Relaxed point defects in Mg7Si8O24 (C2/m)

Each is one defect in a periodic cell, named by the atoms that it adds and removes. Nearby atoms may have rearranged, and its site needn't be the most stable one. Unless it was free, the lattice is the bulk crystal's, which may come from another functional.

One Mg vacancy (Mg13O48Si16, charge -2), loosely relaxed in r2SCAN:
77
Lattice="9.611 0 -0.0463 4.8055 9.0602 -0.0232 -1.8295 0 10.3763" pbc="T T T"
Mg 9.601 0.026 -0.03
O 3.294 2.157 0.007
Mg 9.6 3.318 0.05
Mg 4.805 5.814 -0.008
O 8.084 6.916 0.012
O 5.702 7.467 0.931
O 0.908 1.61 0.963
O 10.859 4.466 0.956
O 5.715 4.429 1.097
Si 6.543 3.062 1.205
Si 11.402 5.913 1.201
Si 2.487 1.542 1.272
Si 7.283 7.529 1.287
O 8.121 3.081 1.394
O 2.969 0.008 1.473
O 3.419 5.888 1.513
O 8.604 0.042 1.986
Mg 9.153 1.894 2.545
O 5.781 2.395 2.535
O 10.712 6.72 2.452
O 2.914 2.397 2.599
Mg 4.347 4.334 2.569
O 7.596 6.718 2.638
Mg 4.348 7.295 2.568
O 0.092 0.043 3.15
O 5.276 5.888 3.624
O 5.726 0.009 3.666
O 10.185 3.082 3.696
Si 11.024 7.529 3.804
Si 6.209 1.543 3.864
Si 2.153 3.063 3.93
Si 6.905 5.913 3.889
O 2.979 4.431 4.041
O 7.445 4.464 4.133
O 7.787 1.61 4.172
O 12.606 7.468 4.159
Mg 8.706 3.318 5.04
Mg 8.705 0.026 5.12
O 5.401 2.16 5.127
Mg 3.891 5.815 5.146
O 10.225 6.915 5.079
O 7.177 6.894 5.196
O 2.471 2.13 5.25
O 0.006 1.617 6.175
O 4.788 7.448 6.161
O 4.824 4.481 6.315
O 9.616 4.609 6.267
Si 5.664 3.126 6.402
Si 10.453 5.96 6.365
Si 6.378 7.52 6.44
Si 1.589 1.535 6.467
O 7.256 3.228 6.707
O 2.446 5.822 6.698
O 6.851 9.054 6.69
O 7.696 0.003 7.164
Mg 8.238 1.817 7.733
O 4.893 2.444 7.729
Mg 8.239 4.751 7.733
O 9.711 6.636 7.699
O 1.972 2.443 7.783
Mg 3.434 4.275 7.757
O 6.767 6.637 7.769
Mg 3.433 7.251 7.757
O -0.83 0.004 8.348
O 9.221 3.228 8.758
O 4.421 5.823 8.816
O 9.627 9.054 8.775
Si 5.277 1.536 9.045
Si 10.1 7.52 9.027
Si 1.202 3.126 9.109
Si 6.025 5.961 9.102
O 2.044 4.48 9.198
O 6.862 4.61 9.199
O 6.86 1.617 9.337
O 11.69 7.448 9.306
O 4.393 2.13 10.26
O 9.302 6.896 10.271

One Si vacancy (Mg14O48Si15, charge -2), loosely relaxed in r2SCAN:
77
Lattice="9.611 0 -0.0463 4.8055 9.0602 -0.0232 -1.8295 0 10.3763" pbc="T T T"
O 3.231 2.152 0.048
O 6.348 2.217 0.045
Mg 9.591 3.129 -0.02
Mg 4.836 5.906 -0.001
O 8.216 6.856 -0.03
Mg 14.299 8.968 0.126
O 5.813 7.51 0.739
Si 11.407 5.726 0.878
O 10.734 4.279 0.994
O 0.866 1.476 1.088
O 5.903 4.633 1.055
Si 7.337 7.524 1.176
Si 2.476 1.461 1.303
Si 6.636 3.246 1.298
O 3.359 5.757 1.322
O 7.875 9.033 1.371
O 8.246 3.244 1.545
O 10.525 6.561 1.937
O 13.123 8.991 1.978
Mg 4.472 4.618 2.546
Mg 9.427 4.839 2.531
O 7.639 6.71 2.539
Mg 9.129 1.711 2.638
O 2.879 2.231 2.664
O 5.841 2.786 2.671
Mg 11.564 7.915 2.809
O 4.471 8.819 3.218
O 5.676 0.261 3.419
O 10.225 3.189 3.644
O 5.486 5.671 3.835
Si 6.166 1.669 3.862
Si 2.227 3.043 3.921
Si 7.048 6.006 3.895
O 3.075 4.391 3.99
O 8.053 4.76 4.001
O 7.772 1.752 4.211
O 12.212 7.24 4.571
O 10.82 6.711 4.781
O 5.4 2.17 5.21
Mg 8.761 3.332 5.151
Mg 3.988 5.735 5.172
O 7.302 7.004 5.182
Mg 13.347 9.054 5.164
O 2.433 2.15 5.279
O 4.834 7.43 6.129
O 0.004 1.651 6.177
Si 10.638 6.045 6.298
O 4.839 4.424 6.444
O 9.629 4.799 6.351
Si 6.422 7.518 6.429
Si 1.582 1.525 6.498
Si 5.675 3.075 6.505
O 7.287 3.249 6.728
O 2.551 5.749 6.8
O 6.844 9.055 6.755
O 12.511 9.058 7.117
O 9.96 7.167 7.293
Mg 8.243 1.793 7.746
O 6.827 6.552 7.719
O 4.947 2.326 7.823
O 1.975 2.418 7.818
Mg 3.458 4.284 7.845
Mg 8.26 4.768 7.818
Mg 3.49 7.255 7.768
O -0.787 0.007 8.289
O 9.228 3.207 8.767
O 4.457 5.836 8.81
Si 10.152 7.509 8.866
Si 1.214 3.104 9.137
Si 6.055 5.912 9.081
O 9.566 9.012 9.12
Si 5.287 1.496 9.194
O 6.824 4.516 9.205
O 2.078 4.436 9.255
O 11.701 7.458 9.287
O 6.886 1.533 9.417
O 9.347 6.344 9.691

One Si vacancy (Mg14O48Si15, charge -4), loosely relaxed in r2SCAN:
77
Lattice="9.611 0 -0.0463 4.8055 9.0602 -0.0232 -1.8295 0 10.3763" pbc="T T T"
Mg 4.78 5.84 -0.017
O 8.148 6.784 0.014
O 11.187 7.071 0.214
O 0.918 1.628 0.834
O 10.77 4.468 0.827
O 5.742 7.422 0.812
O 5.877 4.582 1.002
Si 2.48 1.493 1.161
Si 6.63 3.203 1.214
Si 7.291 7.504 1.197
O 7.782 9.034 1.257
Si 11.373 5.878 1.355
O 8.245 3.261 1.461
O 3.426 5.772 1.535
O 8.693 0.01 1.751
O 2.855 2.309 2.511
Mg 9.086 1.763 2.56
O 5.856 2.755 2.594
Mg 4.475 4.359 2.578
Mg 9.298 4.753 2.572
O 7.627 6.757 2.584
O 10.537 6.169 2.655
Mg 4.17 7.302 2.671
O 0.251 0.013 2.842
O 5.538 0.21 3.223
O 10.173 3.163 3.571
O 5.384 5.786 3.614
Si 6.111 1.523 3.744
Si 2.175 2.993 3.85
O 7.822 4.649 3.94
Si 6.96 5.993 3.871
O 3.101 4.263 4.03
O 7.742 1.629 4.117
O 3.205 7.352 4.244
O 2.335 1.993 5.129
O 5.411 2.179 5.105
Mg 8.694 3.312 5.11
Mg 3.779 5.804 5.146
O 7.133 6.913 5.21
Mg 12.952 8.908 5.18
O 9.525 4.888 6.135
O 10.443 7.677 6.105
O -0.073 1.666 6.174
O 4.829 4.458 6.326
O 4.751 7.377 6.335
Si 1.508 1.497 6.421
Si 5.65 3.094 6.392
Si 6.322 7.501 6.48
Si 10.432 6.189 6.555
O 7.259 3.255 6.667
O 6.774 9.044 6.73
O 2.406 5.688 6.79
O 7.667 0.013 7.277
Mg 8.235 1.82 7.715
O 4.902 2.395 7.737
O 1.964 2.459 7.682
Mg 8.272 4.828 7.72
Mg 3.333 7.237 7.746
Mg 3.447 4.3 7.752
O 6.811 6.608 7.778
O 9.636 6.315 8.133
O -0.801 0.029 8.414
O 9.252 3.24 8.676
O 4.419 5.823 8.794
O 9.606 9.026 8.88
Si 1.23 3.11 9.042
Si 5.29 1.504 9.065
O 6.816 4.527 9.129
Si 6.015 5.906 9.066
O 2.124 4.403 9.243
Si 10.052 7.477 9.205
O 6.875 1.623 9.31
O 11.668 7.434 9.326
O 1.48 2.104 10.284
O 4.53 2.183 10.334
Mg 7.813 3.237 10.277
Mg 3.005 9.04 10.312

One Si vacancy (Mg14O48Si15, charge +1, atomic moments summing to 0.9 μB), loosely relaxed in r2SCAN:
77
Lattice="9.611 0 -0.0463 4.8055 9.0602 -0.0232 -1.8295 0 10.3763" pbc="T T T"
O 8.084 6.952 -0.04
Mg 4.875 9.059 0.012
O 10.641 5.86 0.373
O 11.728 6.608 0.394
O 5.684 7.416 0.95
O 0.921 1.724 0.975
Si 6.62 3.166 1.181
O 5.686 4.464 1.201
O 3.207 6.063 1.192
Si 7.265 7.52 1.245
Si 2.51 1.538 1.25
O 8.236 3.353 1.441
O 7.711 9.057 1.483
O 8.616 0.047 1.913
Mg 9.16 1.84 2.544
O 5.917 2.362 2.459
O 2.925 2.455 2.545
O 7.617 6.583 2.532
Mg 4.209 7.273 2.581
Mg 9.132 4.947 2.707
Mg 4.579 4.006 2.837
O 10.348 6.377 2.95
O 0.09 0.001 3.1
O 10.152 3.3 3.519
O 5.259 5.825 3.617
O 10.547 9.022 3.579
Si 6.249 1.468 3.804
Si 2.136 3.12 3.871
Si 6.866 5.958 3.873
O 3.034 4.422 4.022
O 7.648 4.569 4.012
Si 10.909 7.463 3.954
O 7.82 1.602 4.147
O 12.541 7.411 4.152
O 5.397 2.236 4.958
O 2.332 2.117 5.135
Mg 8.66 3.264 5.126
O 7.161 6.933 5.138
Mg 13.474 9.027 5.097
Mg 3.853 5.785 5.175
O 10.251 7.212 5.453
O 4.789 7.406 6.137
O -0.032 1.631 6.151
O 9.555 4.685 6.245
Si 1.558 1.532 6.426
Si 5.619 3.007 6.378
O 4.758 4.354 6.37
Si 6.377 7.524 6.419
Si 10.433 5.995 6.487
O 2.018 0 6.697
O 7.22 3.189 6.68
O 2.424 5.797 6.762
O 12.502 9.021 7.162
O 4.951 2.097 7.604
Mg 8.253 1.773 7.689
O 1.96 2.482 7.716
Mg 8.183 4.742 7.707
O 6.78 6.584 7.715
Mg 3.511 7.23 7.731
Mg 3.357 4.283 7.754
O 9.688 6.501 7.956
O 4.016 9.049 8.32
O 9.208 3.227 8.8
O 4.44 5.778 8.814
Si 5.299 1.457 9.052
Si 1.215 3.091 9.086
Si 6.038 5.957 9.073
Si 10.263 7.5 9.063
O 2.038 4.447 9.247
O 6.887 4.608 9.238
O 9.596 8.942 9.154
O 6.885 1.526 9.339
O 11.809 7.43 9.302
O 4.541 2.31 10.195
Mg 7.687 3.121 10.223
O 1.479 2.079 10.328
Mg 3.06 5.769 10.34

One Si vacancy (Mg14O48Si15, charge -1, atomic moments summing to 0.9 μB), loosely relaxed in r2SCAN:
77
Lattice="9.611 0 -0.0463 4.8055 9.0602 -0.0232 -1.8295 0 10.3763" pbc="T T T"
O 3.197 2.107 0.009
O 6.35 2.239 0.034
Mg 4.819 5.919 0.002
O 8.196 6.877 -0.036
O 5.792 7.547 0.746
Si 11.39 5.692 0.879
O 10.775 4.219 0.969
O 0.84 1.435 1.081
O 5.896 4.658 1.059
Si 7.325 7.53 1.179
Si 2.465 1.462 1.298
Si 6.625 3.268 1.284
O 3.334 5.8 1.345
O 7.856 9.035 1.418
O 8.245 3.243 1.523
O 10.439 6.455 1.944
O 13.155 8.723 2.242
Mg 4.461 4.653 2.544
Mg 9.358 4.806 2.491
O 7.624 6.696 2.531
Mg 9.182 1.793 2.608
O 2.86 2.268 2.639
O 5.862 2.824 2.682
Mg 11.365 7.711 2.984
O 5.765 0.292 3.273
O 4.456 8.879 3.309
O 10.217 3.213 3.634
Si 6.209 1.68 3.828
O 5.453 5.735 3.824
Si 2.223 3.075 3.908
Si 7.028 6.008 3.894
O 3.055 4.431 3.979
O 8.001 4.735 3.986
O 7.822 1.735 4.175
O 12.266 7.295 4.688
O 10.85 6.808 4.837
Mg 8.761 3.346 5.145
O 5.443 2.103 5.199
Mg 3.998 5.72 5.197
O 7.305 7.002 5.178
Mg 8.543 0.004 5.316
O 2.428 2.172 5.257
O 0.011 1.637 6.18
O 4.848 7.446 6.16
O 9.62 4.808 6.314
Si 10.633 6.046 6.323
O 4.832 4.39 6.415
Si 6.446 7.53 6.436
Si 1.602 1.539 6.489
Si 5.675 3.045 6.487
O 7.287 3.244 6.707
O 2.062 0.009 6.762
O 2.544 5.726 6.806
O 7.702 0.002 7.209
O 9.941 7.152 7.314
Mg 8.262 1.824 7.722
O 6.842 6.56 7.721
O 4.941 2.316 7.808
O 1.984 2.446 7.8
Mg 8.248 4.786 7.794
Mg 3.502 7.229 7.752
Mg 3.465 4.256 7.854
O -0.783 0.013 8.334
O 9.23 3.225 8.74
O 4.46 5.833 8.803
Si 10.144 7.509 8.884
Si 1.212 3.107 9.128
Si 6.057 5.923 9.076
O 9.577 9.015 9.143
Si 5.282 1.5 9.186
O 6.829 4.529 9.201
O 2.082 4.431 9.283
O 11.706 7.448 9.265
O 6.889 1.556 9.388
O 9.34 6.352 9.716
Mg 3.064 9.003 10.211
Mg 7.758 3.145 10.313

One Si vacancy (Mg14O48Si15, charge -3, atomic moments summing to 0.8 μB), loosely relaxed in r2SCAN:
77
Lattice="9.611 0 -0.0463 4.8055 9.0602 -0.0232 -1.8295 0 10.3763" pbc="T T T"
O 8.114 6.812 -0.004
O 11.173 7.031 0.175
O 0.901 1.627 0.881
O 10.704 4.482 0.888
O 5.711 7.418 0.862
O 5.855 4.565 1.032
Si 2.471 1.502 1.182
Si 6.623 3.189 1.226
Si 7.278 7.507 1.202
O 7.761 9.038 1.291
Si 11.371 5.88 1.354
O 8.233 3.262 1.475
O 3.419 5.752 1.525
O 8.665 0.011 1.809
O 2.866 2.323 2.525
Mg 9.109 1.782 2.559
O 5.848 2.708 2.602
Mg 4.464 4.326 2.574
Mg 9.312 4.782 2.583
O 7.628 6.738 2.576
Mg 4.228 7.266 2.563
O 10.606 6.199 2.697
O 4.987 9.052 2.915
O 5.72 0.131 3.264
O 10.174 3.178 3.583
O 5.342 5.826 3.62
Si 6.163 1.516 3.766
Si 2.171 3.002 3.862
O 7.794 4.646 3.939
Si 6.941 5.993 3.863
O 3.093 4.281 4.032
O 7.778 1.662 4.138
O 3.194 7.374 4.21
O 2.337 2.005 5.141
O 5.423 2.15 5.109
Mg 8.697 3.323 5.115
Mg 3.782 5.745 5.172
O 7.12 6.924 5.191
Mg 13.007 8.985 5.215
O 10.59 7.609 5.901
O 9.542 4.879 6.128
O -0.077 1.663 6.18
O 4.706 7.408 6.213
O 4.839 4.445 6.324
Si 1.506 1.506 6.429
Si 5.661 3.081 6.395
Si 6.29 7.512 6.444
Si 10.466 6.174 6.509
O 7.266 3.253 6.669
O 6.747 9.043 6.722
O 2.43 5.663 6.787
O 7.664 0.012 7.28
Mg 8.234 1.824 7.731
O 4.908 2.397 7.741
O 1.961 2.457 7.696
Mg 8.274 4.841 7.709
O 6.747 6.615 7.743
Mg 3.332 7.231 7.746
Mg 3.45 4.263 7.762
O 9.64 6.4 8.041
O -0.804 0.013 8.408
O 9.243 3.253 8.693
O 4.402 5.821 8.79
O 9.611 9.034 8.874
Si 5.292 1.51 9.072
Si 1.221 3.11 9.051
O 6.822 4.549 9.127
Si 6 5.914 9.056
O 2.106 4.41 9.24
Si 10.055 7.488 9.192
O 6.878 1.624 9.326
O 11.668 7.431 9.335
O 1.461 2.11 10.3
O 4.524 2.186 10.334
Mg 7.794 3.246 10.288
Mg 2.953 5.819 10.35
Mg 2.988 9.045 10.33

One O vacancy (Mg14O47Si16, charge +2), loosely relaxed in r2SCAN:
77
Lattice="9.611 0 -0.0463 4.8055 9.0602 -0.0232 -1.8295 0 10.3763" pbc="T T T"
Mg 4.893 9.058 0.021
O 3.262 2.492 0.094
O 8.068 6.572 0.067
O 0.874 1.731 1.009
O 5.681 7.328 0.984
O 10.998 4.213 1.09
O 6.193 4.848 1.111
Si 2.154 2.64 1.239
Si 6.734 3.274 1.215
Si 11.54 5.786 1.189
Si 6.962 6.421 1.212
O 8.318 3.359 1.535
O 3.514 5.702 1.555
O 8.679 0 1.947
O 5.868 2.638 2.486
O 10.675 6.426 2.459
Mg 9.18 1.801 2.594
O 7.71 6.491 2.643
Mg 4.376 7.259 2.616
O 2.903 2.569 2.669
Mg 4.418 4.238 2.833
Mg 9.227 4.825 2.812
O 0.127 0 3.161
O 5.766 0 3.423
O 10.166 3.253 3.666
O 5.362 5.807 3.688
Si 11.011 7.514 3.732
Si 6.205 1.547 3.757
Si 6.956 5.906 4.036
O 7.78 1.616 4.1
Si 2.148 3.156 4.061
O 2.936 4.533 4.141
O 7.745 4.531 4.121
O 12.587 7.445 4.076
O 5.352 2.168 4.984
O 10.159 6.886 4.956
Mg 8.685 0.001 5.131
Mg 8.691 3.201 5.205
Mg 3.886 5.859 5.226
O 2.419 2.159 5.288
O 7.225 6.909 5.259
O 4.799 7.448 6.143
O -0.007 1.612 6.167
O 4.792 4.398 6.314
O 9.597 4.662 6.296
Si 10.41 6.046 6.347
Si 5.603 3.014 6.372
Si 1.569 1.514 6.508
Si 6.375 7.547 6.483
O 7.21 3.157 6.636
O 2.407 5.903 6.658
O 2.053 0 6.764
O 7.68 0 7.153
Mg 8.147 4.74 7.644
O 9.703 6.835 7.626
Mg 8.191 1.782 7.725
O 4.895 2.23 7.655
Mg 3.344 4.318 7.665
Mg 3.387 7.277 7.747
O 1.951 2.444 7.808
O 6.758 6.612 7.779
O -0.823 0 8.328
O 9.155 3.243 8.753
O 4.351 5.817 8.774
Si 1.156 3.213 9.02
Si 5.963 5.847 8.995
Si 5.259 1.523 9.082
O 6.753 4.467 9.064
O 1.947 4.592 9.084
Si 10.065 7.537 9.055
O 4.696 -0.001 9.153
O 11.655 7.501 9.348
O 6.85 1.558 9.373
O 4.551 2.456 10.25
Mg 7.634 3.197 10.213
Mg 2.83 5.863 10.233
O 9.357 6.601 10.221

One O vacancy (Mg14O47Si16, charge -2), loosely relaxed in r2SCAN:
77
Lattice="9.611 0 -0.0463 4.8055 9.0602 -0.0232 -1.8295 0 10.3763" pbc="T T T"
O 3.261 2.236 0.033
O 8.068 6.808 -0.014
Mg 14.137 9.037 0.121
O 5.709 7.502 0.94
O 0.899 1.515 0.966
O 5.824 4.491 1.074
O 10.609 4.532 1.06
Si 11.434 5.913 1.113
Si 2.485 1.489 1.248
Si 6.626 3.102 1.191
Si 7.297 7.535 1.216
O 7.869 9.043 1.279
O 3.414 5.808 1.444
O 8.222 3.185 1.462
O 12.993 9.03 1.598
O 10.665 6.675 2.361
O 5.832 2.422 2.483
Mg 4.433 4.428 2.531
Mg 9.231 4.594 2.523
Mg 9.18 1.356 2.634
O 2.871 2.272 2.612
O 7.693 6.734 2.572
Mg 4.399 7.67 2.667
O 10.177 3.186 3.623
O 5.372 5.859 3.62
O 10.523 9.041 3.594
Si 11.049 7.515 3.717
Si 6.227 1.507 3.796
O 5.267 9.052 3.765
Si 2.169 3.022 3.9
O 3.015 4.386 3.945
O 7.808 4.63 3.932
Si 6.975 6 3.866
O 7.792 1.63 4.132
O 12.604 7.395 4.096
O 10.184 6.763 4.878
O 5.369 2.162 5.011
Mg 8.702 3.237 5.088
Mg 3.893 5.788 5.094
O 7.241 6.861 5.227
Mg 3.939 9.051 5.215
O 2.436 2.171 5.268
O 4.802 7.316 6.232
O -0.004 1.703 6.255
Si 5.604 3.051 6.339
O 4.753 4.4 6.285
O 9.55 4.627 6.296
Si 10.414 5.971 6.271
Si 6.38 7.485 6.437
Si 1.573 1.526 6.466
O 7.205 3.229 6.601
O 2.402 5.786 6.596
O 6.782 9.035 6.751
O 12.441 9.045 6.841
O 9.768 6.821 7.525
Mg 8.101 1.676 7.573
Mg 3.285 7.344 7.573
O 4.927 2.309 7.654
Mg 3.36 4.336 7.704
Mg 8.149 4.684 7.695
O 1.995 2.423 7.798
O 6.811 6.563 7.756
O 9.181 3.152 8.737
O 4.379 5.85 8.753
Si 10.142 7.528 8.939
O 9.591 9.044 8.884
Si 5.322 1.503 9.018
Si 5.984 5.893 9.047
Si 1.178 3.122 9.072
O 1.975 4.509 9.164
O 6.779 4.508 9.165
O 11.744 7.489 9.219
O 6.928 1.54 9.259
O 9.35 6.696 10.076
O 4.529 2.246 10.208
Mg 7.789 3.166 10.326
Mg 2.988 5.847 10.336

One O vacancy (Mg14O47Si16, charge -4), loosely relaxed in r2SCAN:
77
Lattice="9.611 0 -0.0463 4.8055 9.0602 -0.0232 -1.8295 0 10.3763" pbc="T T T"
Mg 9.636 3.18 -0.045
Mg 4.831 5.879 -0.023
O 3.271 2.056 0.116
O 8.076 7.006 0.091
O 0.842 1.599 1.038
O 5.646 7.463 1.013
O 5.829 4.508 1.11
O 10.635 4.552 1.085
Si 6.605 3.107 1.208
Si 11.411 5.952 1.185
Si 7.206 7.816 1.238
Si 2.401 1.244 1.263
O 8.209 0 1.419
O 8.201 3.195 1.472
O 3.396 5.865 1.495
Mg 9.124 1.36 2.533
O 5.8 2.44 2.507
Mg 9.292 4.548 2.53
O 10.606 6.62 2.483
Mg 4.485 4.512 2.554
Mg 4.319 7.701 2.557
O 2.833 1.967 2.694
O 7.638 7.094 2.669
O 5.737 -0.001 3.61
O 10.2 3.166 3.629
O 0.368 0 3.71
O 5.397 5.893 3.652
Si 6.213 1.538 3.828
Si 11.019 7.521 3.805
Si 2.19 2.914 3.881
O 3.074 4.27 3.882
O 7.882 4.792 3.859
Si 6.997 6.148 3.857
O 7.786 1.698 4.077
O 12.592 7.362 4.053
O 5.374 2.191 5.049
O 10.18 6.867 5.026
Mg 8.695 3.246 5.117
Mg 3.889 5.815 5.14
Mg -0.914 0.001 5.193
O 2.416 2.194 5.326
O 7.222 6.87 5.302
O 4.779 7.385 6.23
O -0.026 1.676 6.253
O 4.762 4.436 6.304
O 9.57 4.623 6.283
Si 5.617 3.084 6.389
Si 10.424 5.977 6.366
Si 1.547 1.531 6.515
Si 6.352 7.53 6.49
O 7.38 0 6.605
O 7.211 3.273 6.633
O 2.026 0.001 6.726
O 2.406 5.79 6.659
Mg 8.243 1.361 7.738
O 4.869 2.376 7.688
O 9.673 6.684 7.665
Mg 3.407 4.423 7.79
Mg 8.212 4.636 7.766
O 6.776 6.682 7.833
Mg 3.436 7.698 7.761
O 1.97 2.378 7.857
O 9.237 3.215 8.839
O -0.525 -0.001 8.94
O 4.781 0 8.858
O 4.432 5.843 8.863
Si 5.289 1.53 9.031
Si 10.094 7.53 9.008
O 6.867 1.664 9.246
Si 1.214 3.021 9.188
Si 6.02 6.039 9.164
O 11.672 7.396 9.223
O 2.068 4.385 9.309
O 6.875 4.676 9.286
O 4.474 2.236 10.241
O 9.28 6.824 10.219
Mg 7.702 0 10.32

One O vacancy (Mg14O47Si16, charge -1, atomic moments summing to 0.8 μB), relaxed in r2SCAN:
77
Lattice="9.611 0 -0.0463 4.8055 9.0602 -0.0232 -1.8295 0 10.3763" pbc="T T T"
O 3.27 2.192 0
Mg 14.196 9.043 0.145
O 5.709 7.483 0.947
O 0.902 1.536 0.973
O 5.817 4.489 1.078
O 10.623 4.531 1.064
Si 11.437 5.912 1.14
Si 2.495 1.493 1.241
Si 6.628 3.109 1.19
Si 7.303 7.523 1.207
O 7.842 9.038 1.347
O 8.228 3.186 1.481
O 3.425 5.838 1.489
O 13.085 9.04 1.722
O 10.652 6.639 2.408
O 5.835 2.423 2.482
Mg 4.425 4.358 2.543
Mg 9.228 4.668 2.527
O 7.7 6.676 2.539
Mg 9.161 1.558 2.592
O 2.884 2.322 2.584
Mg 4.358 7.463 2.61
O 10.166 3.178 3.596
O 5.365 5.846 3.611
O 5.135 9.042 3.554
O 10.548 9.041 3.583
Si 6.222 1.515 3.803
Si 11.034 7.506 3.753
Si 2.163 3.038 3.889
Si 6.972 5.984 3.857
O 3.005 4.397 3.965
O 7.81 4.625 3.954
O 7.792 1.639 4.129
O 12.601 7.383 4.097
O 10.175 6.791 4.929
O 5.363 2.18 5.007
Mg 8.7 3.239 5.101
Mg 3.896 5.781 5.115
Mg 13.462 9.039 5.142
O 2.409 2.125 5.217
O 7.217 6.917 5.172
O -0.002 1.649 6.22
O 4.807 7.369 6.191
Si 5.61 3.055 6.347
O 4.769 4.411 6.3
O 9.569 4.611 6.295
Si 10.42 5.964 6.301
Si 6.39 7.494 6.431
Si 1.58 1.525 6.464
O 7.214 3.219 6.604
O 2.412 5.792 6.612
O 6.806 9.039 6.736
O 12.394 9.037 6.824
Mg 8.093 1.654 7.564
O 9.768 6.775 7.578
Mg 3.29 7.356 7.581
O 4.937 2.303 7.656
Mg 3.362 4.343 7.713
Mg 8.162 4.663 7.699
O 6.808 6.551 7.723
O 1.996 2.453 7.765
O 9.185 3.146 8.734
O 4.382 5.874 8.746
O 9.592 9.042 8.899
Si 5.33 1.497 9.015
Si 5.99 5.905 9.032
Si 10.146 7.529 8.964
Si 1.183 3.117 9.065
O 1.977 4.504 9.184
O 6.78 4.518 9.171
O 6.937 1.52 9.279
O 11.75 7.507 9.252
O 9.364 6.744 10.14
O 4.552 2.232 10.222
Mg 7.799 3.183 10.315
Mg 2.996 5.837 10.328
O 6.248 6.848 10.33

One O vacancy (Mg14O47Si16, charge -3, atomic moments summing to 0.8 μB), loosely relaxed in r2SCAN:
77
Lattice="9.611 0 -0.0463 4.8055 9.0602 -0.0232 -1.8295 0 10.3763" pbc="T T T"
Mg 9.636 3.188 -0.045
Mg 4.831 5.873 -0.022
O 3.265 2.042 0.102
O 8.07 7.02 0.077
O 0.845 1.577 1.018
O 5.651 7.484 0.995
O 5.842 4.517 1.11
O 10.647 4.544 1.086
Si 6.611 3.114 1.213
Si 11.417 5.945 1.19
Si 7.215 7.812 1.245
Si 2.409 1.248 1.268
O 8.237 0 1.483
O 8.21 3.183 1.484
O 3.405 5.877 1.507
Mg 9.133 1.441 2.534
O 5.806 2.452 2.516
Mg 9.296 4.569 2.532
O 10.612 6.608 2.493
Mg 4.49 4.491 2.555
Mg 4.327 7.619 2.556
O 2.83 1.975 2.693
O 7.635 7.085 2.669
O 0.346 0 3.645
O 5.737 0 3.608
O 10.193 3.154 3.615
O 5.388 5.906 3.638
Si 6.21 1.539 3.831
Si 11.016 7.521 3.807
Si 2.187 2.924 3.881
O 3.067 4.281 3.882
O 7.874 4.779 3.859
Si 6.994 6.136 3.857
O 7.786 1.679 4.091
O 12.592 7.381 4.068
O 10.187 6.877 5.038
O 5.38 2.182 5.062
Mg 8.695 3.253 5.115
Mg 3.89 5.808 5.138
Mg -0.914 0 5.189
O 2.41 2.195 5.319
O 7.217 6.867 5.295
O -0.027 1.659 6.233
O 4.779 7.401 6.209
O 4.772 4.44 6.306
O 9.579 4.62 6.285
Si 5.619 3.084 6.396
Si 10.426 5.977 6.373
Si 1.549 1.532 6.512
Si 6.355 7.528 6.488
O 2.024 0 6.713
O 7.402 0 6.663
O 7.218 3.25 6.652
O 2.413 5.811 6.676
Mg 8.233 1.453 7.728
O 4.867 2.381 7.696
O 9.672 6.68 7.672
Mg 3.406 4.408 7.789
Mg 8.21 4.652 7.766
O 6.77 6.679 7.828
Mg 3.427 7.607 7.75
O 1.965 2.381 7.852
O 9.227 3.198 8.826
O 4.422 5.862 8.849
O -0.566 0 8.85
O 4.782 0 8.873
Si 5.283 1.533 9.035
Si 10.088 7.527 9.011
Si 1.21 3.021 9.184
Si 6.015 6.039 9.16
O 11.669 7.41 9.24
O 6.863 1.651 9.263
O 2.059 4.386 9.311
O 6.864 4.674 9.288
O 9.287 6.831 10.234
Mg 7.703 0 10.31
O 4.481 2.228 10.258

One interstitial Si atom (Mg14O48Si17, charge +2), loosely relaxed in r2SCAN:
79
Lattice="9.611 0 -0.0463 4.8055 9.0602 -0.0232 -1.8295 0 10.3763" pbc="T T T"
Mg 4.878 5.71 0.028
O 3.233 2.166 0.112
O 8.099 6.763 0.078
O 0.832 1.451 0.983
O 5.694 7.418 1.015
Si 6.488 2.903 1.075
Si 11.942 7.501 1.086
Si 2.433 1.407 1.294
O 5.709 4.311 1.251
Si 7.301 7.458 1.281
O 8.09 2.98 1.391
O 10.451 4.551 1.355
O 3.214 6.046 1.377
O 12.859 8.737 1.434
O 7.82 8.972 1.439
Si 11.596 5.28 2.129
O 5.798 2.081 2.351
O 10.928 6.913 2.415
Mg 8.746 4.501 2.451
Mg 9.127 1.439 2.575
O 7.702 6.55 2.614
O 2.774 2.226 2.677
Mg 4.666 7.648 2.778
Mg 4.97 3.971 3.092
O 2.626 4.553 3.518
O 9.955 3.144 3.562
O 0.459 0.129 3.685
O 5.293 5.898 3.681
Si 6.186 1.495 3.823
Si 1.921 2.96 3.84
O 5.582 0.001 3.957
O 7.5 4.467 3.988
Si 6.919 5.97 3.97
Si 11.055 7.615 3.991
O 7.743 1.526 4.157
O 12.638 7.539 4.211
O 5.358 2.564 4.767
O 10.218 6.621 4.911
Mg 8.638 3.188 5.128
Mg 3.942 6.016 5.236
Mg -0.706 0.065 5.268
O 2.357 2.472 5.306
O 7.25 6.835 5.284
O -0.002 1.694 6.249
O 4.783 4.58 6.21
O 4.851 7.465 6.246
Si 5.636 3.241 6.276
O 9.61 4.497 6.268
Si 10.45 5.835 6.335
Si 1.587 1.608 6.493
Si 6.441 7.582 6.491
O 2.105 0.073 6.61
O 7.219 3.234 6.61
O 2.444 5.803 6.655
O 12.531 9.038 7.153
O 4.86 2.498 7.525
O 9.675 6.591 7.601
Mg 8.248 1.814 7.722
Mg 3.41 4.246 7.742
Mg 8.251 4.733 7.738
O 6.81 6.702 7.833
Mg 3.471 7.224 7.781
O 1.995 2.42 7.854
O 4.889 0.076 8.386
O 3.975 9.05 8.359
Si 5.282 1.582 8.818
O 9.222 3.233 8.841
O 4.432 5.775 8.834
Si 10.081 7.636 8.774
Si 6.046 5.925 9.087
O 6.838 1.65 9.233
Si 1.218 3.093 9.164
O 6.878 4.563 9.183
O 2.056 4.452 9.262
O 11.613 7.413 9.276
O 4.38 2.151 10.048
Mg 12.542 9.042 10.144
O 9.206 7.363 10.159
Mg 7.76 3.164 10.32
